Relaxed structures from a DFT study of MeCHO adsorbed on β-Si3N4(0001) with 6.0 NH2 and 6.0 NH per nm²

They can include metastable forms and reference structures, such as a clean host or a free molecule. Learned potentials proposed many of the starting structures, and made any amorphous part.

A slab (C2H49N69OSi45), relaxed in r2SCAN+rVV10 with the first 60 atoms held:
166
Lattice="13.1581 0 0 -6.5791 11.3953 0 0 0 30" pbc="T T F"
H 10.907 0.976 5
H 6.859 1.361 5
H 1.971 1.461 5
H 4.328 4.775 5
H 0.28 5.159 5
H 8.55 5.26 5
H -2.251 8.573 5
H 6.859 8.957 5
H 1.971 9.058 5
H 4.546 1.866 5.36
H -0.657 2.727 5.36
H 9.268 3.005 5.359
H -2.033 5.664 5.36
H 5.922 6.525 5.36
H 2.689 6.803 5.359
H 4.546 9.463 5.36
H -0.657 10.323 5.36
H -3.89 10.602 5.359
N 8.772 0 6.197
Si 10.487 0.212 6.197
Si 7.731 1.379 6.197
Si 1.52 2.207 6.197
N -0.203 2.392 6.197
N 4.609 2.426 6.197
N 8.752 2.779 6.197
N 2.193 3.798 6.197
Si 3.908 4.011 6.197
Si 1.152 5.177 6.197
Si 8.099 6.006 6.197
N -1.97 6.225 6.197
N 6.376 6.191 6.197
N 2.173 6.577 6.197
N -4.386 7.597 6.197
Si -2.672 7.809 6.197
Si 7.731 8.975 6.197
Si 1.52 9.804 6.197
N -0.203 9.989 6.197
N 4.609 10.023 6.197
N -4.406 10.375 6.197
N 4.386 0 7.649
N 10.985 1.02 7.649
N 1.97 1.372 7.649
N 6.782 1.406 7.649
Si 5.059 1.591 7.649
Si -1.152 2.42 7.649
Si 9.251 3.586 7.649
N -2.193 3.799 7.649
N 4.406 4.818 7.649
N 0.203 5.205 7.649
N 8.549 5.171 7.649
Si -1.52 5.389 7.649
Si 5.427 6.218 7.649
Si 2.672 7.384 7.649
N 4.386 7.597 7.649
N -2.173 8.617 7.649
N 1.97 8.969 7.649
N 6.782 9.003 7.649
Si 5.059 9.188 7.649
Si -1.152 10.017 7.649
Si -3.908 11.183 7.649
N 8.772 0 9.132
Si 10.493 0.201 9.102
Si 7.738 1.391 9.102
Si 1.506 2.208 9.102
N -0.219 2.392 9.095
N 4.617 2.413 9.094
N 8.76 2.792 9.095
N 2.192 3.799 9.129
Si 3.913 3.998 9.101
Si 1.158 5.189 9.103
Si 8.085 6.007 9.102
N -1.962 6.212 9.095
N 6.36 6.191 9.094
N 2.181 6.591 9.095
N -4.386 7.598 9.132
Si -2.665 7.797 9.102
Si 7.737 8.988 9.102
Si 1.506 9.805 9.101
N -0.219 9.988 9.095
N 4.617 10.01 9.095
N -4.4 10.389 9.095
N 4.384 -0.001 10.648
N 10.991 1.003 10.557
N 1.952 1.377 10.556
N 6.794 1.42 10.556
Si 5.074 1.586 10.555
Si -1.161 2.409 10.558
Si 9.248 3.603 10.556
N -2.192 3.799 10.649
N 4.412 4.8 10.554
N 0.216 5.222 10.558
N 8.532 5.176 10.556
Si -1.503 5.387 10.557
Si 5.416 6.205 10.556
Si 2.666 7.398 10.558
N -2.168 8.599 10.557
N 1.952 8.973 10.556
N 6.793 9.016 10.557
Si 5.074 9.183 10.556
Si -1.165 10.006 10.556
Si -3.915 11.2 10.557
N 4.385 7.596 10.652
N -0.156 2.418 11.94
N 4.563 2.449 11.937
N 8.753 2.728 11.939
N 6.424 6.219 11.936
N -2.019 6.252 11.939
N 2.176 6.523 11.944
N -0.158 10.023 11.938
N 4.559 10.05 11.938
N -4.41 10.324 11.94
Si 10.477 0.23 12.02
Si 7.722 1.368 12.019
Si 1.539 2.211 12.021
Si 3.9 4.022 12.017
Si 1.141 5.158 12.025
Si 8.117 6.008 12.019
Si -2.682 7.825 12.02
Si 7.722 8.96 12.019
Si 1.536 9.815 12.011
N 8.772 0.005 12.184
N 2.196 3.8 12.172
N -4.387 7.599 12.186
H 4.14 1.818 12.618
H 9.51 2.683 12.62
H -0.49 3.1 12.621
H -2.436 5.618 12.62
H 2.951 6.449 12.604
H 6.079 6.886 12.624
H 4.148 9.419 12.623
H -3.656 10.285 12.626
H -0.495 10.707 12.615
N 10.916 1.13 13.428
N 6.722 1.295 13.428
N 2.107 1.392 13.432
N 4.349 4.919 13.423
N 0.147 5.078 13.43
N 8.676 5.177 13.428
N -2.241 8.728 13.427
N 6.717 8.895 13.432
N 2.084 8.966 13.423
H 1.744 8.014 13.492
H 1.788 0.448 13.593
H 11.893 1.347 13.563
H 6.045 2.034 13.556
H 8.366 4.226 13.564
H 5.335 5.095 13.55
H -0.541 5.803 13.568
H -1.262 8.941 13.553
H 6.071 9.662 13.556
H 10.481 0.815 14.284
H 7.221 1.097 14.284
H 2.073 1.948 14.276
H 3.91 4.595 14.276
H 0.636 4.845 14.286
H 8.619 5.713 14.283
H -2.664 8.402 14.284
H 7.234 8.714 14.282
H 1.919 9.478 14.28
H 3.951 7.558 14.931
H 1.555 6.95 15.549
O 2.344 5.125 15.829
C 2.454 6.328 15.753
C 3.731 7.08 15.892
H 4.55 6.424 16.18
H 3.605 7.889 16.618

A slab (C2H49N69OSi45), relaxed in r2SCAN+rVV10 with the first 60 atoms held:
166
Lattice="13.1581 0 0 -6.5791 11.3953 0 0 0 30" pbc="T T F"
H 10.907 0.976 5
H 6.859 1.361 5
H 1.971 1.461 5
H 4.328 4.775 5
H 0.28 5.159 5
H 8.55 5.26 5
H -2.251 8.573 5
H 6.859 8.957 5
H 1.971 9.058 5
H 4.546 1.866 5.36
H -0.657 2.727 5.36
H 9.268 3.005 5.359
H -2.033 5.664 5.36
H 5.922 6.525 5.36
H 2.689 6.803 5.359
H 4.546 9.463 5.36
H -0.657 10.323 5.36
H -3.89 10.602 5.359
N 8.772 0 6.197
Si 10.487 0.212 6.197
Si 7.731 1.379 6.197
Si 1.52 2.207 6.197
N -0.203 2.392 6.197
N 4.609 2.426 6.197
N 8.752 2.779 6.197
N 2.193 3.798 6.197
Si 3.908 4.011 6.197
Si 1.152 5.177 6.197
Si 8.099 6.006 6.197
N -1.97 6.225 6.197
N 6.376 6.191 6.197
N 2.173 6.577 6.197
N -4.386 7.597 6.197
Si -2.672 7.809 6.197
Si 7.731 8.975 6.197
Si 1.52 9.804 6.197
N -0.203 9.989 6.197
N 4.609 10.023 6.197
N -4.406 10.375 6.197
N 4.386 0 7.649
N 10.985 1.02 7.649
N 1.97 1.372 7.649
N 6.782 1.406 7.649
Si 5.059 1.591 7.649
Si -1.152 2.42 7.649
Si 9.251 3.586 7.649
N -2.193 3.799 7.649
N 4.406 4.818 7.649
N 0.203 5.205 7.649
N 8.549 5.171 7.649
Si -1.52 5.389 7.649
Si 5.427 6.218 7.649
Si 2.672 7.384 7.649
N 4.386 7.597 7.649
N -2.173 8.617 7.649
N 1.97 8.969 7.649
N 6.782 9.003 7.649
Si 5.059 9.188 7.649
Si -1.152 10.017 7.649
Si -3.908 11.183 7.649
N 8.772 -0.001 9.13
Si 10.493 0.2 9.102
Si 7.738 1.39 9.102
Si 1.506 2.209 9.1
N -0.219 2.393 9.093
N 4.617 2.412 9.096
N 8.759 2.793 9.094
N 2.193 3.799 9.131
Si 3.914 3.999 9.104
Si 1.159 5.189 9.102
Si 8.085 6.007 9.102
N -1.961 6.213 9.095
N 6.36 6.19 9.095
N 2.182 6.59 9.095
N -4.386 7.597 9.132
Si -2.665 7.797 9.102
Si 7.738 8.987 9.102
Si 1.506 9.804 9.102
N -0.219 9.988 9.095
N 4.618 10.01 9.095
N -4.398 10.389 9.095
N 10.99 1.004 10.555
N 1.951 1.376 10.553
N 6.795 1.418 10.557
Si 5.076 1.586 10.558
Si -1.167 2.411 10.552
Si 9.245 3.604 10.555
N -2.195 3.801 10.645
N 4.411 4.8 10.559
N 0.217 5.22 10.558
N 8.53 5.177 10.556
Si -1.503 5.387 10.557
Si 5.415 6.206 10.556
Si 2.669 7.399 10.558
N 4.387 7.597 10.649
N -2.168 8.6 10.558
N 1.953 8.972 10.556
N 6.796 9.016 10.557
Si 5.076 9.184 10.557
Si -1.162 10.005 10.557
Si -3.912 11.199 10.556
N -2.193 11.394 10.654
N -0.162 2.428 11.931
N 4.563 2.45 11.939
N 8.753 2.728 11.936
N -2.018 6.25 11.94
N 6.421 6.22 11.938
N 2.179 6.521 11.941
N -0.155 10.014 11.939
N 4.566 10.052 11.939
N -4.408 10.321 11.937
Si 10.477 0.229 12.018
Si 7.724 1.367 12.021
Si 1.531 2.214 12.009
Si 3.901 4.024 12.026
Si 1.148 5.16 12.021
Si 8.115 6.006 12.021
Si -2.683 7.823 12.018
Si 7.723 8.958 12.021
Si 1.541 9.806 12.018
N 8.773 0.001 12.179
N 2.195 3.795 12.181
N -4.386 7.596 12.187
H 4.182 1.825 12.645
H 9.506 2.689 12.622
H -0.498 3.107 12.614
H -2.438 5.616 12.619
H 2.934 6.473 12.625
H 6.075 6.888 12.624
H 4.147 9.42 12.62
H -3.66 10.291 12.628
H -0.484 10.706 12.612
N 10.915 1.133 13.424
N 6.741 1.288 13.436
N 2.041 1.357 13.427
N 4.343 4.915 13.439
N 0.147 5.087 13.429
N 8.675 5.174 13.429
N -2.233 8.721 13.433
N 6.728 8.894 13.431
N 2.103 8.976 13.426
H 1.631 0.44 13.54
H 5.33 5.11 13.543
H -1.243 8.901 13.541
H 11.892 1.349 13.56
H 6.083 2.027 13.64
H 8.354 4.226 13.564
H -0.523 5.831 13.561
H 1.803 8.022 13.563
H 6.05 9.627 13.58
H 4.606 0.137 14.316
H 10.478 0.825 14.281
H 7.242 1.026 14.274
H 1.953 1.905 14.274
H 3.98 4.502 14.289
H 0.648 4.884 14.283
H 8.602 5.71 14.283
H -2.625 8.335 14.283
H 7.194 8.625 14.285
H 2.056 9.511 14.281
C 4.156 0.59 15.222
H -4.04 10.59 15.303
O 4.46 1.708 15.569
C -3.352 11.093 15.986
H -2.753 10.305 16.456
H 2.69 0.248 16.756

A slab (C2H49N69OSi45), relaxed in r2SCAN+rVV10 with the first 60 atoms held:
166
Lattice="13.1581 0 0 -6.5791 11.3953 0 0 0 30" pbc="T T F"
H 10.907 0.976 5
H 6.859 1.361 5
H 1.971 1.461 5
H 4.328 4.775 5
H 0.28 5.159 5
H 8.55 5.26 5
H -2.251 8.573 5
H 6.859 8.957 5
H 1.971 9.058 5
H 4.546 1.866 5.36
H -0.657 2.727 5.36
H 9.268 3.005 5.359
H -2.033 5.664 5.36
H 5.922 6.525 5.36
H 2.689 6.803 5.359
H 4.546 9.463 5.36
H -0.657 10.323 5.36
H -3.89 10.602 5.359
N 8.772 0 6.197
Si 10.487 0.212 6.197
Si 7.731 1.379 6.197
Si 1.52 2.207 6.197
N -0.203 2.392 6.197
N 4.609 2.426 6.197
N 8.752 2.779 6.197
N 2.193 3.798 6.197
Si 3.908 4.011 6.197
Si 1.152 5.177 6.197
Si 8.099 6.006 6.197
N -1.97 6.225 6.197
N 6.376 6.191 6.197
N 2.173 6.577 6.197
N -4.386 7.597 6.197
Si -2.672 7.809 6.197
Si 7.731 8.975 6.197
Si 1.52 9.804 6.197
N -0.203 9.989 6.197
N 4.609 10.023 6.197
N -4.406 10.375 6.197
N 4.386 0 7.649
N 10.985 1.02 7.649
N 1.97 1.372 7.649
N 6.782 1.406 7.649
Si 5.059 1.591 7.649
Si -1.152 2.42 7.649
Si 9.251 3.586 7.649
N -2.193 3.799 7.649
N 4.406 4.818 7.649
N 0.203 5.205 7.649
N 8.549 5.171 7.649
Si -1.52 5.389 7.649
Si 5.427 6.218 7.649
Si 2.672 7.384 7.649
N 4.386 7.597 7.649
N -2.173 8.617 7.649
N 1.97 8.969 7.649
N 6.782 9.003 7.649
Si 5.059 9.188 7.649
Si -1.152 10.017 7.649
Si -3.908 11.183 7.649
N 8.771 0 9.132
Si 10.492 0.201 9.102
Si 7.738 1.391 9.102
Si 1.505 2.208 9.102
N -0.219 2.392 9.095
N 4.617 2.413 9.095
N 8.76 2.792 9.095
N 2.193 3.799 9.132
Si 3.914 3.999 9.101
Si 1.158 5.189 9.102
Si 8.085 6.006 9.104
N -1.962 6.211 9.095
N 6.36 6.19 9.095
N 2.181 6.59 9.095
N -4.386 7.597 9.129
Si -2.665 7.797 9.102
Si 7.738 8.987 9.101
Si 1.506 9.804 9.102
N -0.219 9.988 9.095
N 4.616 10.01 9.094
N -4.398 10.389 9.094
N 10.988 1.003 10.556
N 1.952 1.376 10.556
N 6.795 1.42 10.557
Si 5.075 1.585 10.556
Si -1.165 2.409 10.556
Si 9.245 3.602 10.557
N -2.194 3.799 10.649
N 4.411 4.801 10.556
N 0.214 5.218 10.557
N 8.527 5.173 10.558
Si -1.506 5.387 10.558
Si 5.418 6.208 10.557
Si 2.668 7.399 10.556
N -2.168 8.599 10.557
N 1.953 8.972 10.557
N 6.794 9.018 10.554
Si 5.076 9.185 10.555
Si -1.163 10.002 10.558
Si -3.91 11.198 10.555
N -2.191 11.394 10.648
N 4.387 7.597 10.652
N -0.16 2.418 11.939
N 4.557 2.449 11.938
N 8.754 2.723 11.939
N 6.42 6.221 11.944
N -2.017 6.252 11.94
N 2.174 6.52 11.937
N -0.157 10.011 11.941
N 4.56 10.051 11.935
N -4.402 10.324 11.937
Si 10.475 0.228 12.019
Si 7.723 1.362 12.02
Si 1.534 2.205 12.019
Si 3.89 4.021 12.011
Si 1.141 5.16 12.02
Si 8.119 6.007 12.026
Si -2.685 7.825 12.021
Si 7.724 8.963 12.017
Si 1.538 9.805 12.019
N 2.189 3.796 12.184
N 8.769 7.599 12.172
N 2.192 11.394 12.186
H 4.133 1.815 12.615
H 9.51 2.68 12.621
H -0.499 3.096 12.621
H -2.44 5.622 12.622
H 2.926 6.479 12.623
H 6.097 6.93 12.603
H 4.155 9.419 12.624
H -3.645 10.273 12.618
H -0.5 10.684 12.626
N 10.916 1.127 13.428
N 6.719 1.292 13.427
N 2.097 1.376 13.428
N 4.352 4.92 13.422
N 0.142 5.09 13.428
N 8.683 5.185 13.432
N -2.259 8.725 13.432
N 6.723 8.904 13.421
N 2.098 8.967 13.431
H 5.345 5.103 13.49
H 6.077 9.671 13.55
H 1.795 0.42 13.556
H 11.895 1.333 13.564
H 6.046 2.034 13.553
H 8.396 4.227 13.566
H -0.535 5.827 13.563
H 1.756 8.024 13.556
H -1.282 8.921 13.592
H 10.479 0.81 14.282
H 7.214 1.09 14.284
H 2.018 1.907 14.284
H 3.992 4.52 14.28
H 0.631 4.869 14.284
H 8.624 5.724 14.288
H -2.723 8.418 14.277
H 7.218 8.681 14.275
H 1.997 9.505 14.282
H 4.594 7.276 14.912
H 6.276 5.487 15.593
C 6.392 6.581 15.761
O 7.5 7.062 15.824
C 5.119 7.345 15.871
H 5.303 8.388 16.121
H 4.47 6.874 16.615

A slab (C2H49N69OSi45), relaxed in r2SCAN+rVV10 with the first 60 atoms held:
166
Lattice="13.1581 0 0 -6.5791 11.3953 0 0 0 30" pbc="T T F"
H 10.907 0.976 5
H 6.859 1.361 5
H 1.971 1.461 5
H 4.328 4.775 5
H 0.28 5.159 5
H 8.55 5.26 5
H -2.251 8.573 5
H 6.859 8.957 5
H 1.971 9.058 5
H 4.546 1.866 5.36
H -0.657 2.727 5.36
H 9.268 3.005 5.359
H -2.033 5.664 5.36
H 5.922 6.525 5.36
H 2.689 6.803 5.359
H 4.546 9.463 5.36
H -0.657 10.323 5.36
H -3.89 10.602 5.359
N 8.772 0 6.197
Si 10.487 0.212 6.197
Si 7.731 1.379 6.197
Si 1.52 2.207 6.197
N -0.203 2.392 6.197
N 4.609 2.426 6.197
N 8.752 2.779 6.197
N 2.193 3.798 6.197
Si 3.908 4.011 6.197
Si 1.152 5.177 6.197
Si 8.099 6.006 6.197
N -1.97 6.225 6.197
N 6.376 6.191 6.197
N 2.173 6.577 6.197
N -4.386 7.597 6.197
Si -2.672 7.809 6.197
Si 7.731 8.975 6.197
Si 1.52 9.804 6.197
N -0.203 9.989 6.197
N 4.609 10.023 6.197
N -4.406 10.375 6.197
N 4.386 0 7.649
N 10.985 1.02 7.649
N 1.97 1.372 7.649
N 6.782 1.406 7.649
Si 5.059 1.591 7.649
Si -1.152 2.42 7.649
Si 9.251 3.586 7.649
N -2.193 3.799 7.649
N 4.406 4.818 7.649
N 0.203 5.205 7.649
N 8.549 5.171 7.649
Si -1.52 5.389 7.649
Si 5.427 6.218 7.649
Si 2.672 7.384 7.649
N 4.386 7.597 7.649
N -2.173 8.617 7.649
N 1.97 8.969 7.649
N 6.782 9.003 7.649
Si 5.059 9.188 7.649
Si -1.152 10.017 7.649
Si -3.908 11.183 7.649
N 8.772 0 9.129
Si 10.492 0.2 9.101
Si 7.737 1.39 9.103
Si 1.506 2.208 9.102
N -0.218 2.393 9.094
N 4.617 2.413 9.095
N 8.76 2.792 9.095
N 2.193 3.799 9.132
Si 3.914 3.998 9.102
Si 1.159 5.189 9.102
Si 8.085 6.006 9.101
N -1.963 6.211 9.095
N 6.36 6.189 9.095
N 2.18 6.591 9.095
N -4.386 7.597 9.132
Si -2.665 7.798 9.102
Si 7.738 8.988 9.102
Si 1.506 9.805 9.102
N -0.219 9.989 9.095
N 4.617 10.01 9.094
N -4.399 10.389 9.095
N 4.387 0.001 10.649
N 10.992 1.002 10.554
N 1.953 1.378 10.556
N 6.795 1.423 10.558
Si 5.076 1.588 10.557
Si -1.163 2.407 10.555
Si 9.246 3.599 10.557
N 4.411 4.801 10.557
N 0.214 5.218 10.557
N 8.531 5.174 10.556
Si -1.505 5.385 10.556
Si 5.414 6.207 10.556
Si 2.664 7.401 10.557
N 4.384 7.596 10.648
N -2.168 8.6 10.557
N 1.952 8.974 10.556
N 6.794 9.016 10.556
Si 5.074 9.183 10.555
Si -1.161 10.006 10.558
Si -3.911 11.2 10.556
N -2.194 3.798 10.652
N -0.155 2.421 11.935
N 4.559 2.453 11.939
N 8.756 2.724 11.944
N 6.421 6.224 11.938
N -2.02 6.252 11.938
N 2.169 6.526 11.94
N -0.156 10.015 11.94
N 4.563 10.046 11.937
N -4.405 10.325 11.939
Si 10.479 0.224 12.016
Si 7.721 1.359 12.025
Si 1.539 2.21 12.019
Si 3.897 4.026 12.02
Si 1.143 5.161 12.019
Si 8.115 6.016 12.011
Si -2.681 7.827 12.02
Si 7.722 8.964 12.019
Si 1.539 9.808 12.021
N 8.775 0.002 12.172
N 2.192 3.8 12.186
N -4.386 7.601 12.184
H 4.144 1.819 12.621
H 9.531 2.65 12.604
H -0.5 3.088 12.624
H -2.431 5.621 12.623
H 2.923 6.487 12.626
H 6.084 6.908 12.615
H 4.14 9.415 12.618
H -3.649 10.279 12.62
H -0.49 10.697 12.621
N 10.928 1.121 13.421
N 6.726 1.281 13.431
N 2.097 1.378 13.428
N 4.338 4.93 13.427
N 0.137 5.095 13.431
N 8.664 5.167 13.423
N -2.242 8.727 13.428
N 6.722 8.891 13.428
N 2.106 8.989 13.432
H 11.915 1.297 13.549
H 8.324 4.215 13.492
H 1.786 0.427 13.564
H 6.039 2.007 13.566
H 5.317 5.142 13.553
H -0.509 5.863 13.556
H 1.788 8.045 13.593
H -1.265 8.944 13.563
H 6.045 9.63 13.556
H 10.489 0.8 14.275
H 7.218 1.054 14.286
H 2.04 1.914 14.283
H 3.916 4.602 14.284
H 0.654 4.913 14.282
H 8.496 5.679 14.28
H -2.677 8.413 14.284
H 7.221 8.694 14.284
H 2.073 9.545 14.276
H 10.557 3.764 14.922
H 8.168 3.184 15.593
O 8.934 1.343 15.825
C 9.062 2.544 15.764
C 10.354 3.274 15.881
H 11.169 2.601 16.135
H 10.26 4.072 16.623
